Relaxed structures from a DFT study of Ti on Si's site at the Si core of the basal 30° Shockley partial in SiC (P63mc)

They can include metastable forms and reference structures, such as a clean host or a free molecule. Learned potentials proposed many of the starting structures, and made any amorphous part.

The defect in the perfect supercell (C448Si447Ti, charge -2, net moment 1.1 μB), relaxed in r2SCAN:
896
Lattice="18.6574 -20.1532 -1.5388 18.6574 20.1532 1.5388 0 0 12.3107" pbc="T T T"
Si 18.668 -20.135 -1.536
Si 17.769 -17.629 0
C 17.766 -15.731 -0.002
Si 15.991 -15.113 -0.002
Si 21.322 -15.113 -0.002
C 15.99 -13.223 -0.001
C 21.323 -13.222 -0.001
Si 14.214 -12.594 0
Si 19.545 -12.594 0
Si 24.876 -12.594 0
C 14.216 -10.699 0.001
C 19.546 -10.698 0.001
C 24.876 -10.699 0.001
Si 10.662 -10.076 0.001
Si 15.992 -10.075 0.001
Si 21.323 -10.075 0.001
Si 26.653 -10.076 0.001
C 10.663 -8.188 0
C 15.992 -8.187 0
C 21.322 -8.186 0
C 26.651 -8.187 -0.001
Si 7.109 -7.556 -0.001
Si 12.439 -7.556 -0.001
Si 17.769 -7.556 -0.001
Si 23.098 -7.556 -0.001
Si 28.428 -7.557 -0.001
C 7.114 -5.663 -0.003
C 12.44 -5.662 -0.002
C 17.768 -5.661 -0.003
C 23.097 -5.662 -0.003
C 28.426 -5.662 -0.002
Si 5.336 -5.036 -0.001
Si 10.663 -5.038 -0.002
Si 15.992 -5.038 -0.002
Si 21.321 -5.038 -0.002
Si 26.65 -5.038 -0.002
Si 31.981 -5.037 -0.002
C 5.363 -3.148 -0.014
C 10.667 -3.149 -0.001
C 15.993 -3.149 0
C 21.321 -3.149 -0.001
C 26.649 -3.149 -0.001
C 31.975 -3.149 -0.001
Si 3.579 -2.524 0.002
Si 8.889 -2.519 -0.002
Si 14.217 -2.518 0
Si 19.546 -2.518 0
Si 24.874 -2.518 0
Si 30.203 -2.519 0
C 3.565 -0.62 0.001
C 8.89 -0.623 0
C 14.218 -0.624 0.002
C 19.547 -0.624 0.002
C 24.875 -0.623 0.001
C 30.204 -0.623 0.001
C 35.54 -0.622 -0.001
Si 5.334 0 0
Si 10.664 0 0.001
Si 15.993 0.001 0.001
Si 21.323 0.001 0.001
Si 26.652 0.001 0.001
Si 31.984 -0.001 0.001
C 18.576 16.947 1.421
Si 18.669 -20.134 1.539
Si 20.433 -17.63 1.537
C 15.101 -15.737 1.537
C 20.433 -15.732 1.538
Si 18.655 -15.113 1.539
C 13.325 -13.225 1.538
C 18.656 -13.222 1.539
C 23.988 -13.222 1.539
Si 16.88 -12.594 1.539
Si 22.211 -12.594 1.539
C 11.551 -10.7 1.54
C 16.881 -10.698 1.54
C 22.211 -10.698 1.54
Si 13.327 -10.075 1.54
Si 18.658 -10.075 1.54
Si 23.988 -10.076 1.54
C 7.998 -8.189 1.539
C 13.327 -8.187 1.539
C 18.657 -8.186 1.539
C 23.987 -8.187 1.538
C 29.316 -8.188 1.538
Si 9.774 -7.556 1.538
Si 15.104 -7.556 1.538
Si 20.433 -7.556 1.538
Si 25.763 -7.556 1.538
C 9.777 -5.663 1.537
C 15.104 -5.662 1.536
C 20.433 -5.661 1.536
C 25.761 -5.662 1.536
C 31.091 -5.662 1.537
Si 7.999 -5.038 1.537
Si 13.327 -5.038 1.537
Si 18.656 -5.038 1.537
Si 23.985 -5.038 1.536
Si 29.316 -5.038 1.537
C 8.007 -3.15 1.538
C 13.33 -3.149 1.539
C 18.657 -3.149 1.538
C 23.985 -3.149 1.538
C 29.312 -3.149 1.538
Si 6.229 -2.519 1.538
Si 11.553 -2.518 1.539
Si 16.881 -2.518 1.539
Si 22.21 -2.518 1.538
Si 27.539 -2.518 1.538
Si 32.87 -2.519 1.539
C 6.226 -0.622 1.539
C 11.554 -0.624 1.54
C 16.882 -0.624 1.54
C 22.211 -0.623 1.54
C 27.54 -0.623 1.54
C 32.87 -0.623 1.54
C 0.905 -0.462 1.541
Si 2.673 0.03 1.541
Si 7.999 0 1.54
Si 13.329 0 1.54
Si 18.658 0.001 1.54
Si 23.988 0.001 1.54
Si 29.318 0 1.54
Si 34.655 -0.005 1.54
C 2.684 1.919 1.538
C 8 1.89 1.539
C 13.328 1.889 1.539
C 18.658 1.889 1.539
C 23.987 1.889 1.538
C 29.317 1.889 1.538
C 34.648 1.889 1.538
Si 4.45 2.532 1.538
Si 9.774 2.52 1.539
Si 15.104 2.519 1.538
Si 20.434 2.52 1.538
Si 25.764 2.52 1.538
Si 31.096 2.519 1.538
C 4.447 4.426 1.537
C 9.773 4.415 1.537
C 15.102 4.414 1.536
C 20.433 4.414 1.536
C 25.763 4.415 1.536
C 31.093 4.415 1.537
Si 7.995 5.039 1.537
Si 13.325 5.038 1.537
Si 18.656 5.038 1.537
Si 23.987 5.039 1.536
Si 29.318 5.038 1.537
C 7.996 6.928 1.538
C 13.325 6.926 1.538
C 18.657 6.926 1.538
C 23.988 6.927 1.538
C 29.318 6.927 1.538
Si 11.549 7.558 1.539
Si 16.88 7.558 1.538
Si 22.211 7.559 1.538
Si 27.541 7.559 1.538
C 11.549 9.452 1.54
C 16.88 9.45 1.54
C 22.212 9.452 1.539
C 27.543 9.453 1.54
Si 13.326 10.077 1.54
Si 18.658 10.078 1.54
Si 23.989 10.077 1.538
C 13.324 11.964 1.538
C 18.655 11.962 1.537
C 23.991 11.961 1.536
Si 15.102 12.596 1.538
Si 20.434 12.6 1.539
C 15.098 14.489 1.537
C 20.432 14.491 1.538
Si 18.643 15.105 1.519
Si 16.864 17.627 1.517
C 18.648 -18.239 1.552
Si 17.765 -17.623 3.081
C 17.764 -15.728 3.081
Si 15.989 -15.112 3.077
Si 21.321 -15.114 3.076
C 15.99 -13.222 3.077
C 21.322 -13.223 3.078
Si 14.214 -12.594 3.077
Si 19.545 -12.593 3.078
Si 24.876 -12.594 3.078
C 14.215 -10.699 3.079
C 19.546 -10.698 3.079
C 24.877 -10.699 3.079
Si 10.662 -10.076 3.079
Si 15.992 -10.076 3.079
Si 21.323 -10.075 3.079
Si 26.653 -10.076 3.079
C 10.663 -8.188 3.078
C 15.992 -8.187 3.078
C 21.322 -8.186 3.077
C 26.651 -8.187 3.077
Si 7.109 -7.556 3.078
Si 12.439 -7.556 3.077
Si 17.769 -7.556 3.077
Si 23.098 -7.556 3.077
Si 28.428 -7.557 3.077
C 7.114 -5.663 3.077
C 12.44 -5.662 3.076
C 17.768 -5.661 3.075
C 23.097 -5.662 3.075
C 28.426 -5.662 3.075
Si 5.335 -5.036 3.075
Si 10.663 -5.038 3.076
Si 15.992 -5.038 3.076
Si 21.321 -5.038 3.075
Si 26.65 -5.038 3.075
Si 31.981 -5.037 3.076
C 5.362 -3.148 3.09
C 10.667 -3.149 3.078
C 15.993 -3.149 3.077
C 21.321 -3.149 3.077
C 26.649 -3.149 3.077
C 31.975 -3.149 3.078
Si 3.578 -2.526 3.075
Si 8.889 -2.519 3.079
Si 14.217 -2.518 3.078
Si 19.546 -2.518 3.077
Si 24.874 -2.518 3.077
Si 30.203 -2.519 3.077
C 3.565 -0.621 3.078
C 8.89 -0.623 3.079
C 14.218 -0.624 3.079
C 19.547 -0.624 3.079
C 24.875 -0.623 3.079
C 30.204 -0.623 3.079
C 35.54 -0.622 3.081
Si 5.334 0 3.079
Si 10.664 0 3.079
Si 15.993 0.001 3.079
Si 21.323 0.001 3.079
Si 26.652 0.001 3.078
Si 31.984 -0.001 3.078
C 5.336 1.893 3.078
C 10.664 1.889 3.078
C 15.993 1.889 3.078
C 21.322 1.889 3.077
C 26.652 1.889 3.077
C 31.982 1.89 3.077
Si 7.109 2.52 3.078
Si 12.439 2.519 3.078
Si 17.769 2.52 3.077
Si 23.099 2.52 3.077
Si 28.43 2.52 3.077
Si 33.762 2.519 3.077
C 7.109 4.416 3.076
C 12.438 4.414 3.076
C 17.768 4.414 3.075
C 23.098 4.414 3.075
C 28.428 4.415 3.075
Si 5.331 5.042 3.077
Si 10.661 5.038 3.076
Si 15.991 5.038 3.076
Si 21.321 5.039 3.075
Si 26.652 5.039 3.075
Si 31.983 5.038 3.076
C 10.661 6.927 3.077
C 15.991 6.926 3.077
C 21.322 6.926 3.077
C 26.653 6.927 3.077
Si 8.884 7.559 3.078
Si 14.214 7.558 3.077
Si 19.545 7.559 3.077
Si 24.876 7.559 3.077
Si 30.207 7.559 3.077
C 8.884 9.453 3.079
C 14.214 9.451 3.079
C 19.546 9.451 3.078
C 24.878 9.452 3.079
Si 10.661 10.077 3.078
Si 15.991 10.077 3.078
Si 21.323 10.079 3.078
Si 26.654 10.077 3.078
C 15.989 11.962 3.077
C 21.324 11.964 3.077
Si 12.437 12.597 3.077
Si 17.766 12.598 3.077
Si 23.104 12.593 3.077
C 17.764 14.485 3.076
C 23.114 14.476 3.075
Si 15.992 15.118 3.076
Si 21.338 15.122 3.077
C 15.984 17.005 3.077
C 21.461 16.969 3.077
Ti 19.533 17.659 3.07
C 18.655 -18.262 4.617
Si 20.433 -17.635 4.615
C 15.1 -15.737 4.615
C 20.432 -15.737 4.615
Si 18.655 -15.112 4.616
C 13.325 -13.225 4.616
C 18.657 -13.222 4.617
C 23.988 -13.225 4.616
Si 16.88 -12.594 4.616
Si 22.211 -12.594 4.616
C 11.551 -10.7 4.618
C 16.881 -10.698 4.618
C 22.211 -10.699 4.618
Si 13.327 -10.076 4.618
Si 18.658 -10.075 4.617
Si 23.988 -10.076 4.617
C 7.998 -8.188 4.617
C 13.328 -8.187 4.617
C 18.657 -8.186 4.616
C 23.987 -8.187 4.616
C 29.316 -8.188 4.616
Si 9.774 -7.556 4.616
Si 15.104 -7.556 4.616
Si 20.434 -7.556 4.616
Si 25.763 -7.557 4.615
C 9.777 -5.662 4.615
C 15.104 -5.662 4.614
C 20.433 -5.661 4.614
C 25.761 -5.662 4.614
C 31.089 -5.663 4.614
Si 7.999 -5.037 4.616
Si 13.328 -5.038 4.615
Si 18.657 -5.038 4.614
Si 23.985 -5.038 4.614
Si 29.315 -5.038 4.614
C 8.01 -3.149 4.622
C 13.33 -3.149 4.617
C 18.658 -3.149 4.616
C 23.985 -3.149 4.615
C 29.311 -3.149 4.616
Si 6.234 -2.517 4.621
Si 11.553 -2.518 4.617
Si 16.881 -2.518 4.616
Si 22.21 -2.518 4.616
Si 27.538 -2.518 4.616
Si 32.858 -2.52 4.623
C 0.888 -0.625 4.619
C 6.227 -0.622 4.62
C 11.554 -0.623 4.618
C 16.883 -0.624 4.618
C 22.211 -0.623 4.618
C 27.539 -0.623 4.617
C 32.868 -0.623 4.618
Si 2.665 -0.005 4.612
Si 8 0.001 4.619
Si 13.329 0 4.618
Si 18.658 0.001 4.618
Si 23.987 0.001 4.617
Si 29.317 0 4.617
Si 34.651 -0.001 4.615
C 2.665 1.889 4.616
C 8 1.89 4.617
C 13.328 1.889 4.617
C 18.658 1.889 4.616
C 23.987 1.889 4.616
C 29.317 1.889 4.616
C 34.646 1.892 4.619
Si 4.441 2.519 4.615
Si 9.774 2.52 4.617
Si 15.104 2.519 4.616
Si 20.434 2.52 4.616
Si 25.764 2.52 4.615
Si 31.095 2.519 4.616
C 4.441 4.417 4.614
C 9.773 4.415 4.615
C 15.103 4.414 4.614
C 20.433 4.414 4.614
C 25.763 4.415 4.614
C 31.093 4.415 4.614
Si 7.995 5.038 4.615
Si 13.326 5.038 4.615
Si 18.656 5.039 4.614
Si 23.987 5.039 4.614
Si 29.317 5.038 4.614
C 7.996 6.928 4.616
C 13.326 6.926 4.616
C 18.657 6.926 4.616
C 23.988 6.927 4.616
C 29.318 6.927 4.616
Si 11.549 7.558 4.616
Si 16.88 7.558 4.616
Si 22.211 7.559 4.616
Si 27.541 7.559 4.616
C 11.549 9.452 4.617
C 16.88 9.45 4.617
C 22.212 9.452 4.617
C 27.543 9.453 4.618
Si 13.326 10.077 4.617
Si 18.658 10.078 4.617
Si 23.989 10.077 4.618
C 13.324 11.964 4.616
C 18.655 11.962 4.618
C 23.991 11.962 4.618
Si 15.102 12.596 4.616
Si 20.434 12.6 4.616
C 15.098 14.489 4.615
C 20.432 14.49 4.614
Si 18.644 15.108 4.633
Si 16.866 17.628 4.638
C 18.579 16.95 4.728
Si 21.319 15.12 6.149
Si 17.768 -17.634 6.155
C 17.766 -15.736 6.154
Si 15.99 -15.115 6.154
Si 21.32 -15.116 6.154
C 15.991 -13.224 6.155
C 21.322 -13.225 6.155
Si 14.215 -12.595 6.155
Si 19.546 -12.593 6.155
Si 24.875 -12.595 6.155
C 14.216 -10.699 6.157
C 19.547 -10.698 6.157
C 24.876 -10.7 6.156
Si 10.662 -10.076 6.157
Si 15.993 -10.076 6.156
Si 21.323 -10.075 6.156
Si 26.653 -10.076 6.156
C 10.663 -8.188 6.156
C 15.992 -8.187 6.155
C 21.322 -8.186 6.155
C 26.651 -8.188 6.155
Si 7.107 -7.555 6.155
Si 12.439 -7.556 6.155
Si 17.769 -7.556 6.155
Si 23.098 -7.556 6.154
Si 28.428 -7.557 6.154
C 7.109 -5.661 6.153
C 12.44 -5.662 6.154
C 17.769 -5.661 6.153
C 23.097 -5.661 6.153
C 28.424 -5.662 6.153
Si 5.329 -5.036 6.152
Si 10.663 -5.037 6.154
Si 15.992 -5.038 6.153
Si 21.321 -5.037 6.153
Si 26.649 -5.038 6.153
Si 31.977 -5.038 6.155
C 31.967 -3.15 6.159
C 5.335 -3.148 6.155
C 10.669 -3.149 6.157
C 15.994 -3.149 6.155
C 21.322 -3.149 6.155
C 26.648 -3.149 6.154
Si 3.552 -2.519 6.152
Si 8.891 -2.518 6.157
Si 14.218 -2.518 6.155
Si 19.546 -2.518 6.155
Si 24.873 -2.518 6.154
Si 30.198 -2.519 6.157
C 3.557 -0.623 6.156
C 8.891 -0.623 6.157
C 14.219 -0.624 6.157
C 19.547 -0.624 6.157
C 24.875 -0.623 6.156
C 30.202 -0.623 6.157
C 35.536 -0.624 6.156
Si 0.001 -0.002 6.153
Si 5.332 -0.001 6.155
Si 10.665 0.001 6.157
Si 15.994 0.001 6.157
Si 21.323 0.001 6.156
Si 26.652 0.001 6.156
Si 31.982 0 6.156
C 5.332 1.89 6.155
C 10.664 1.889 6.156
C 15.993 1.889 6.155
C 21.322 1.889 6.155
C 26.651 1.889 6.155
C 31.98 1.89 6.156
Si 7.107 2.519 6.155
Si 12.439 2.519 6.155
Si 17.769 2.52 6.155
Si 23.099 2.52 6.154
Si 28.429 2.52 6.154
Si 33.759 2.519 6.155
C 7.107 4.415 6.154
C 12.438 4.414 6.153
C 17.768 4.414 6.153
C 23.098 4.414 6.153
C 28.428 4.415 6.153
Si 5.329 5.038 6.154
Si 10.661 5.038 6.154
Si 15.991 5.038 6.153
Si 21.322 5.039 6.153
Si 26.652 5.039 6.153
Si 31.982 5.039 6.154
C 10.661 6.927 6.155
C 15.991 6.925 6.155
C 21.322 6.926 6.154
C 26.653 6.927 6.155
Si 8.884 7.558 6.155
Si 14.214 7.557 6.155
Si 19.546 7.558 6.155
Si 24.876 7.559 6.155
Si 30.207 7.559 6.155
C 14.213 9.449 6.156
C 8.884 9.453 6.157
C 19.546 9.45 6.156
C 24.878 9.452 6.157
Si 10.661 10.077 6.156
Si 15.99 10.074 6.156
Si 21.323 10.078 6.156
Si 26.654 10.078 6.157
C 15.985 11.957 6.155
C 21.323 11.964 6.155
Si 12.436 12.596 6.155
Si 17.763 12.587 6.161
Si 23.099 12.599 6.154
C 17.753 14.465 6.168
C 23.1 14.492 6.152
Si 15.985 15.113 6.159
C 15.959 17.001 6.17
C 21.323 17.006 6.154
Si 19.53 17.624 6.161
C 18.655 -18.262 7.693
Si 20.433 -17.635 7.695
C 15.1 -15.737 7.692
C 20.432 -15.737 7.693
Si 18.655 -15.112 7.691
C 13.325 -13.225 7.694
C 18.657 -13.222 7.693
C 23.988 -13.225 7.694
Si 16.88 -12.594 7.694
Si 22.21 -12.594 7.694
C 11.551 -10.7 7.695
C 16.881 -10.699 7.695
C 22.211 -10.699 7.695
Si 13.327 -10.076 7.695
Si 18.658 -10.075 7.695
Si 23.988 -10.076 7.695
C 7.997 -8.187 7.694
C 13.328 -8.187 7.694
C 18.657 -8.186 7.694
C 23.987 -8.187 7.694
C 29.315 -8.189 7.694
Si 9.773 -7.556 7.694
Si 15.104 -7.556 7.694
Si 20.434 -7.556 7.693
Si 25.763 -7.557 7.693
C 9.775 -5.662 7.692
C 15.105 -5.662 7.692
C 20.433 -5.661 7.691
C 25.761 -5.662 7.692
C 31.086 -5.664 7.692
Si 7.996 -5.037 7.692
Si 13.328 -5.038 7.692
Si 18.657 -5.038 7.692
Si 23.985 -5.038 7.692
Si 29.312 -5.038 7.692
C 8.001 -3.148 7.694
C 13.332 -3.149 7.694
C 18.658 -3.149 7.694
C 23.985 -3.149 7.693
C 29.306 -3.15 7.693
Si 6.221 -2.518 7.694
Si 11.556 -2.518 7.694
Si 16.882 -2.518 7.694
Si 22.21 -2.518 7.694
Si 27.535 -2.518 7.694
Si 32.864 -2.52 7.694
C 0.888 -0.623 7.695
C 6.224 -0.623 7.695
C 11.555 -0.623 7.695
C 16.883 -0.624 7.696
C 22.211 -0.623 7.696
C 27.538 -0.623 7.695
C 32.869 -0.624 7.695
Si 2.666 -0.002 7.695
Si 7.998 0 7.695
Si 13.33 0.001 7.695
Si 18.659 0.001 7.695
Si 23.987 0.001 7.695
Si 29.316 0.001 7.695
Si 34.649 -0.002 7.695
C 2.665 1.89 7.694
C 7.998 1.889 7.694
C 13.329 1.889 7.694
C 18.658 1.889 7.694
C 23.987 1.889 7.694
C 29.316 1.89 7.694
C 34.647 1.89 7.694
Si 4.441 2.518 7.694
Si 9.773 2.519 7.694
Si 15.104 2.52 7.694
Si 20.434 2.52 7.693
Si 25.764 2.52 7.693
Si 31.094 2.52 7.693
C 4.441 4.415 7.692
C 9.772 4.415 7.692
C 15.103 4.414 7.692
C 20.433 4.414 7.691
C 25.763 4.415 7.692
C 31.092 4.415 7.692
Si 7.995 5.038 7.692
Si 13.326 5.038 7.692
Si 18.656 5.038 7.692
Si 23.987 5.039 7.692
Si 29.317 5.039 7.692
C 7.995 6.927 7.694
C 13.325 6.926 7.694
C 18.657 6.925 7.693
C 23.987 6.927 7.693
C 29.317 6.928 7.694
Si 11.549 7.558 7.694
Si 16.88 7.557 7.694
Si 22.211 7.559 7.694
Si 27.541 7.559 7.694
C 16.88 9.449 7.695
C 11.548 9.452 7.695
C 22.212 9.452 7.695
C 27.543 9.453 7.695
Si 13.325 10.076 7.695
Si 18.659 10.074 7.696
Si 23.988 10.079 7.695
C 13.322 11.963 7.694
C 18.657 11.957 7.696
C 23.988 11.966 7.694
Si 15.1 12.594 7.694
Si 20.432 12.598 7.693
C 15.092 14.487 7.695
C 20.431 14.491 7.692
Si 18.65 15.113 7.693
C 18.652 17.001 7.709
Si 16.874 17.631 7.695
Si 17.765 -17.623 9.229
C 17.764 -15.728 9.227
Si 15.989 -15.112 9.23
Si 21.321 -15.114 9.232
C 15.99 -13.223 9.232
C 21.322 -13.223 9.232
Si 14.214 -12.594 9.233
Si 19.545 -12.593 9.233
Si 24.876 -12.594 9.232
C 14.216 -10.699 9.234
C 19.546 -10.698 9.234
C 24.876 -10.699 9.234
Si 10.662 -10.076 9.234
Si 15.993 -10.075 9.234
Si 21.323 -10.075 9.234
Si 26.653 -10.076 9.234
C 10.663 -8.188 9.233
C 15.992 -8.187 9.233
C 21.322 -8.186 9.233
C 26.651 -8.188 9.232
Si 7.107 -7.555 9.232
Si 12.439 -7.557 9.232
Si 17.769 -7.556 9.232
Si 23.098 -7.556 9.232
Si 28.428 -7.557 9.232
C 7.109 -5.661 9.231
C 12.44 -5.662 9.23
C 17.769 -5.661 9.23
C 23.097 -5.661 9.23
C 28.424 -5.662 9.231
Si 5.329 -5.036 9.232
Si 10.663 -5.037 9.231
Si 15.992 -5.038 9.231
Si 21.321 -5.038 9.231
Si 26.649 -5.038 9.231
Si 31.977 -5.038 9.23
C 31.967 -3.15 9.228
C 5.335 -3.148 9.232
C 10.669 -3.149 9.231
C 15.994 -3.149 9.233
C 21.322 -3.149 9.232
C 26.648 -3.149 9.233
Si 3.553 -2.519 9.235
Si 8.892 -2.518 9.23
Si 14.218 -2.518 9.233
Si 19.546 -2.518 9.233
Si 24.873 -2.518 9.233
Si 30.198 -2.519 9.23
C 3.557 -0.623 9.234
C 8.891 -0.623 9.233
C 14.219 -0.624 9.235
C 19.547 -0.624 9.235
C 24.875 -0.623 9.234
C 30.203 -0.623 9.233
C 35.536 -0.625 9.233
Si 0.001 -0.002 9.236
Si 5.332 -0.001 9.234
Si 10.665 0 9.233
Si 15.994 0.001 9.234
Si 21.323 0.001 9.234
Si 26.652 0.001 9.234
Si 31.982 0 9.233
C 5.332 1.89 9.233
C 10.664 1.889 9.233
C 15.993 1.889 9.233
C 21.322 1.889 9.233
C 26.651 1.889 9.232
C 31.98 1.89 9.232
Si 7.107 2.519 9.233
Si 12.439 2.519 9.232
Si 17.769 2.52 9.232
Si 23.099 2.52 9.232
Si 28.429 2.52 9.232
Si 33.759 2.519 9.232
C 7.107 4.415 9.231
C 12.438 4.414 9.231
C 17.768 4.414 9.23
C 23.098 4.414 9.23
C 28.428 4.415 9.231
Si 5.329 5.038 9.232
Si 10.66 5.038 9.231
Si 15.991 5.038 9.231
Si 21.322 5.038 9.231
Si 26.652 5.039 9.231
Si 31.982 5.038 9.231
C 10.66 6.927 9.232
C 15.991 6.925 9.232
C 21.323 6.926 9.232
C 26.652 6.927 9.232
Si 8.883 7.558 9.233
Si 14.214 7.557 9.233
Si 19.546 7.557 9.232
Si 24.876 7.559 9.232
Si 30.207 7.559 9.232
C 19.547 9.448 9.234
C 8.883 9.453 9.234
C 14.214 9.451 9.234
C 24.877 9.453 9.234
Si 10.66 10.077 9.234
Si 15.992 10.075 9.234
Si 21.323 10.078 9.233
Si 26.654 10.078 9.234
C 15.989 11.961 9.232
C 21.322 11.965 9.232
Si 12.434 12.596 9.232
Si 17.767 12.594 9.232
Si 23.098 12.599 9.232
C 17.762 14.485 9.231
C 23.099 14.492 9.231
Si 15.986 15.112 9.231
Si 21.318 15.117 9.231
C 15.981 17.001 9.232
C 21.324 17.005 9.232
Si 19.542 17.632 9.232
C 18.648 -18.239 10.759
Si 20.433 -17.63 10.772
C 15.101 -15.737 10.77
C 20.433 -15.732 10.769
Si 18.655 -15.113 10.769
C 13.325 -13.225 10.771
C 18.656 -13.222 10.771
C 23.988 -13.222 10.77
Si 16.88 -12.593 10.772
Si 22.211 -12.594 10.771
C 11.551 -10.7 10.773
C 16.881 -10.698 10.773
C 22.211 -10.698 10.773
Si 13.327 -10.075 10.773
Si 18.658 -10.075 10.773
Si 23.988 -10.076 10.773
C 7.998 -8.188 10.771
C 13.328 -8.187 10.772
C 18.657 -8.186 10.772
C 23.987 -8.187 10.771
C 29.316 -8.188 10.771
Si 9.774 -7.556 10.771
Si 15.104 -7.556 10.771
Si 20.434 -7.556 10.771
Si 25.763 -7.557 10.771
C 9.777 -5.662 10.769
C 15.104 -5.662 10.769
C 20.433 -5.661 10.769
C 25.761 -5.662 10.77
C 31.089 -5.663 10.77
Si 7.999 -5.037 10.769
Si 13.328 -5.038 10.77
Si 18.657 -5.038 10.77
Si 23.985 -5.038 10.77
Si 29.315 -5.038 10.77
C 8.01 -3.149 10.766
C 13.33 -3.149 10.771
C 18.658 -3.149 10.771
C 23.985 -3.149 10.771
C 29.312 -3.149 10.771
Si 6.234 -2.518 10.766
Si 11.553 -2.518 10.771
Si 16.881 -2.518 10.772
Si 22.21 -2.518 10.772
Si 27.538 -2.518 10.771
Si 32.857 -2.52 10.764
C 0.888 -0.625 10.771
C 6.227 -0.622 10.77
C 11.554 -0.623 10.773
C 16.882 -0.624 10.774
C 22.211 -0.623 10.773
C 27.539 -0.623 10.773
C 32.868 -0.623 10.771
Si 2.666 -0.005 10.777
Si 8 0.001 10.771
Si 13.329 0 10.773
Si 18.658 0.001 10.773
Si 23.987 0.001 10.773
Si 29.317 0 10.773
Si 34.651 -0.001 10.774
C 2.665 1.889 10.772
C 8 1.89 10.771
C 13.328 1.889 10.772
C 18.658 1.889 10.772
C 23.987 1.889 10.771
C 29.317 1.889 10.771
C 34.646 1.891 10.769
Si 4.441 2.519 10.773
Si 9.774 2.52 10.771
Si 15.104 2.519 10.771
Si 20.434 2.52 10.771
Si 25.764 2.52 10.771
Si 31.095 2.519 10.771
C 4.441 4.417 10.771
C 9.773 4.415 10.77
C 15.103 4.414 10.77
C 20.433 4.414 10.769
C 25.763 4.415 10.769
C 31.093 4.415 10.77
Si 7.995 5.038 10.77
Si 13.326 5.038 10.77
Si 18.656 5.038 10.77
Si 23.986 5.039 10.769
Si 29.317 5.038 10.77
C 7.996 6.928 10.771
C 13.325 6.926 10.771
C 18.657 6.925 10.771
C 23.987 6.927 10.771
C 29.318 6.927 10.771
Si 11.549 7.558 10.771
Si 16.88 7.557 10.771
Si 22.211 7.559 10.771
Si 27.541 7.559 10.771
C 16.88 9.449 10.773
C 11.548 9.452 10.773
C 22.212 9.452 10.773
C 27.543 9.453 10.773
Si 13.325 10.076 10.772
Si 18.659 10.074 10.771
Si 23.988 10.079 10.772
C 13.322 11.963 10.771
C 18.657 11.957 10.769
C 23.988 11.966 10.771
Si 15.1 12.594 10.771
Si 20.433 12.597 10.772
C 15.092 14.486 10.767
C 20.431 14.491 10.771
Si 18.65 15.113 10.769
C 18.653 17.001 10.754
Si 16.874 17.631 10.77
C 5.336 1.893 12.31
C 10.664 1.889 12.311
C 15.993 1.889 12.311
C 21.322 1.889 12.31
C 26.652 1.889 12.31
C 31.982 1.89 12.31
Si 7.109 2.52 12.31
Si 12.439 2.519 12.31
Si 17.769 2.52 12.31
Si 23.099 2.52 12.31
Si 28.43 2.52 12.31
Si 33.762 2.518 12.31
C 7.109 4.416 12.308
C 12.438 4.414 12.309
C 17.768 4.414 12.308
C 23.098 4.414 12.308
C 28.428 4.415 12.308
Si 5.331 5.042 12.308
Si 10.661 5.038 12.309
Si 15.991 5.038 12.309
Si 21.322 5.039 12.308
Si 26.652 5.039 12.308
Si 31.983 5.038 12.309
C 10.661 6.927 12.31
C 15.991 6.925 12.31
C 21.322 6.926 12.31
C 26.653 6.927 12.31
Si 8.883 7.558 12.31
Si 14.214 7.557 12.31
Si 19.546 7.558 12.31
Si 24.876 7.559 12.31
Si 30.207 7.559 12.31
C 14.213 9.449 12.311
C 8.884 9.453 12.312
C 19.547 9.45 12.312
C 24.878 9.452 12.311
Si 10.66 10.077 12.311
Si 15.99 10.074 12.311
Si 21.323 10.078 12.311
Si 26.654 10.078 12.311
C 15.985 11.957 12.31
C 21.323 11.964 12.31
Si 12.436 12.596 12.31
Si 17.763 12.586 12.304
Si 23.099 12.599 12.311
C 17.753 14.464 12.294
C 23.1 14.492 12.31
Si 15.985 15.112 12.304
Si 21.319 15.12 12.313
C 15.959 17.001 12.294
C 21.323 17.006 12.311
Si 19.53 17.625 12.302
